Relaxed structures: Im-3m K(110) on Im-3 IrSb3(110)

6 cells of K(110) on 2 of IrSb3(110), with [1-1-1] along [001]; the film is strained by +1.1% and +1.1% in the plane and −0.6% along its normal. The learned potential PET-MAD placed the film on the substrate, for up to three pairs of terminations. DFT then relaxed up to 6 Å on each side of the interface, with the rest of the substrate held and the rest of the film rigid, and the same atoms of each slab alone.

The interface (Ir32K24Sb96), relaxed in r2SCAN+rVV10:
152
Lattice="5.3639 7.5857 0 -10.7278 7.5857 0 0 0 51.2" pbc="T T F"
Ir -6.73 7.704 6.516
Ir 1.316 7.704 6.516
Sb -8.097 9.713 7.138
Sb -0.051 9.713 7.138
Sb -3.434 4.264 7.203
Sb -6.116 11.849 7.203
Sb -7.981 5.656 7.296
Sb 0.064 5.656 7.296
Sb -1.155 2.585 8.494
Sb -5.291 7.733 8.533
Sb 2.755 7.733 8.533
Sb -3.837 10.17 8.494
Sb -9.662 6.848 9.345
Sb -1.616 6.848 9.345
Ir 1.307 1.918 9.427
Ir -3.982 5.663 9.446
Ir -1.374 9.504 9.427
Ir -6.664 13.248 9.446
Sb -6.34 4.518 9.473
Sb 1.706 4.518 9.473
Sb -7.116 8.934 10.531
Sb 0.93 8.934 10.531
Sb -2.787 3.674 10.603
Sb -5.469 11.26 10.603
Sb 0.048 5.654 11.503
Sb -2.634 13.24 11.503
Sb 0.039 1.798 11.749
Sb 3.682 6.95 11.749
Sb -4.364 6.95 11.749
Sb -2.643 9.383 11.749
Ir -1.341 3.793 12.755
Ir -6.705 7.586 12.755
Ir 1.341 7.586 12.755
Ir -4.023 11.378 12.755
Sb -2.721 5.788 13.762
Sb -9.046 8.221 13.762
Sb -1 8.221 13.762
Sb -5.403 13.374 13.762
Sb -2.721 1.924 13.98
Sb -5.403 9.509 13.98
Sb 0.039 3.919 14.986
Sb -6.364 6.243 14.986
Sb 1.682 6.243 14.986
Sb -2.643 11.505 14.986
Ir 1.341 1.896 16.04
Sb -4.364 3.086 15.993
Ir -4.023 5.689 16.04
Ir 4.023 5.689 16.04
Ir -1.341 9.482 16.04
Sb -7.046 10.671 15.993
Sb -1 0.707 16.088
Sb -3.682 8.293 16.088
Sb -1.682 5.136 17.094
Sb -8.085 7.46 17.094
Sb -0.039 7.46 17.094
Sb -4.364 12.721 17.094
Sb -2.643 1.869 18.1
Sb -5.325 9.455 18.1
Sb 1 3.157 18.319
Sb -5.325 5.591 18.319
Sb 2.721 5.591 18.319
Sb -1.682 10.743 18.319
Ir -1.341 3.793 19.325
Ir -6.705 7.586 19.325
Ir 1.341 7.586 19.325
Ir -4.023 11.378 19.325
Sb -3.682 4.429 20.331
Sb -8.084 9.581 20.331
Sb -0.039 9.581 20.331
Sb -6.364 12.014 20.331
Sb -8.085 5.717 20.549
Sb -0.039 5.717 20.549
Sb -1 2.45 21.556
Sb -5.325 7.712 21.556
Sb 2.721 7.712 21.556
Sb -3.682 10.036 21.556
Ir 1.341 1.896 22.61
Ir -4.023 5.689 22.61
Ir 4.023 5.689 22.61
Sb -9.728 6.879 22.562
Sb -1.682 6.879 22.562
Ir -1.341 9.482 22.61
Sb -6.364 4.5 22.657
Sb 1.682 4.5 22.657
Sb -2.721 3.667 23.663
Sb -7.046 8.928 23.663
Sb 1 8.928 23.663
Sb -5.403 11.252 23.663
Sb -8.007 5.662 24.67
Sb 0.039 5.662 24.67
Sb 0.039 1.798 24.888
Sb 3.682 6.95 24.888
Sb -4.364 6.95 24.888
Sb -2.643 9.383 24.888
Ir -1.341 3.793 25.894
Ir -6.705 7.586 25.894
Ir 1.341 7.586 25.894
Ir -4.023 11.378 25.894
Sb -2.726 5.78 26.908
Sb -9.051 8.226 26.932
Sb -1.007 8.198 26.939
Sb -5.397 13.397 26.896
Sb -5.414 9.514 27.092
Sb 2.623 9.52 27.141
Sb 0.075 3.904 28.11
Sb -6.333 6.208 28.068
Sb -2.581 11.443 28.07
Sb 1.723 6.246 28.179
Sb -7.071 10.725 29.054
Ir -4.048 5.644 29.181
Sb -3.755 8.282 29.207
Ir -1.392 9.444 29.23
Ir -9.364 9.504 29.212
Sb 0.945 10.644 29.183
Ir -6.62 13.299 29.208
Sb -1.041 0.764 29.29
Sb -4.204 12.793 30.024
Sb -1.647 5.101 30.131
Sb -7.864 7.506 30.196
Sb 0.024 7.468 30.237
Sb -5.524 9.403 31.188
Sb -2.77 1.981 31.382
Sb -5.462 5.476 31.438
Sb -1.842 10.729 31.639
Sb 1.325 3.152 31.651
Sb -6.904 12.566 31.855
Ir -4.394 11.463 32.138
Ir -1.073 3.734 32.156
K -0.078 0.228 32.524
K -2.755 7.375 32.45
K 1.145 6.497 33.244
K -7.819 6.232 33.497
K -4.283 3.472 33.971
K -7.024 10.094 34.183
K -3.038 10.472 35.29
K -0.648 3.581 35.49
K -4.648 6.619 37.264
K -9.574 7.518 37.422
K 0.783 8.157 37.442
K -7.197 11.913 37.615
K -4.471 3.766 40.881
K 0.893 3.766 40.881
K -7.153 7.559 40.881
K -1.789 7.559 40.881
K 3.575 7.559 40.881
K -4.471 11.352 40.881
K -1.788 3.765 44.603
K -9.834 7.558 44.603
K -4.47 7.557 44.603
K 0.894 7.558 44.603
K -7.152 11.35 44.603
K -1.788 11.35 44.603

The strained slab of Im-3m K(110) alone (K24), relaxed in r2SCAN+rVV10:
24
Lattice="5.3639 7.5857 0 -10.7278 7.5857 0 0 0 25.6" pbc="T T F"
K -4.479 3.43 7.23
K 0.953 3.458 7.244
K -1.77 7.215 7.241
K -7.094 7.269 7.235
K 3.625 7.254 7.229
K -4.409 11.057 7.242
K -1.776 3.756 10.958
K 0.907 7.546 10.957
K -9.819 7.564 10.957
K -4.469 7.553 10.966
K -1.78 11.344 10.974
K -7.134 11.351 10.958
K -4.476 3.693 14.648
K 0.888 3.693 14.648
K -7.158 7.486 14.648
K -1.794 7.486 14.648
K 3.57 7.486 14.648
K -4.476 11.279 14.648
K -1.793 3.692 18.371
K -9.839 7.484 18.371
K -4.475 7.484 18.371
K 0.889 7.484 18.371
K -7.157 11.277 18.371
K -1.793 11.277 18.371
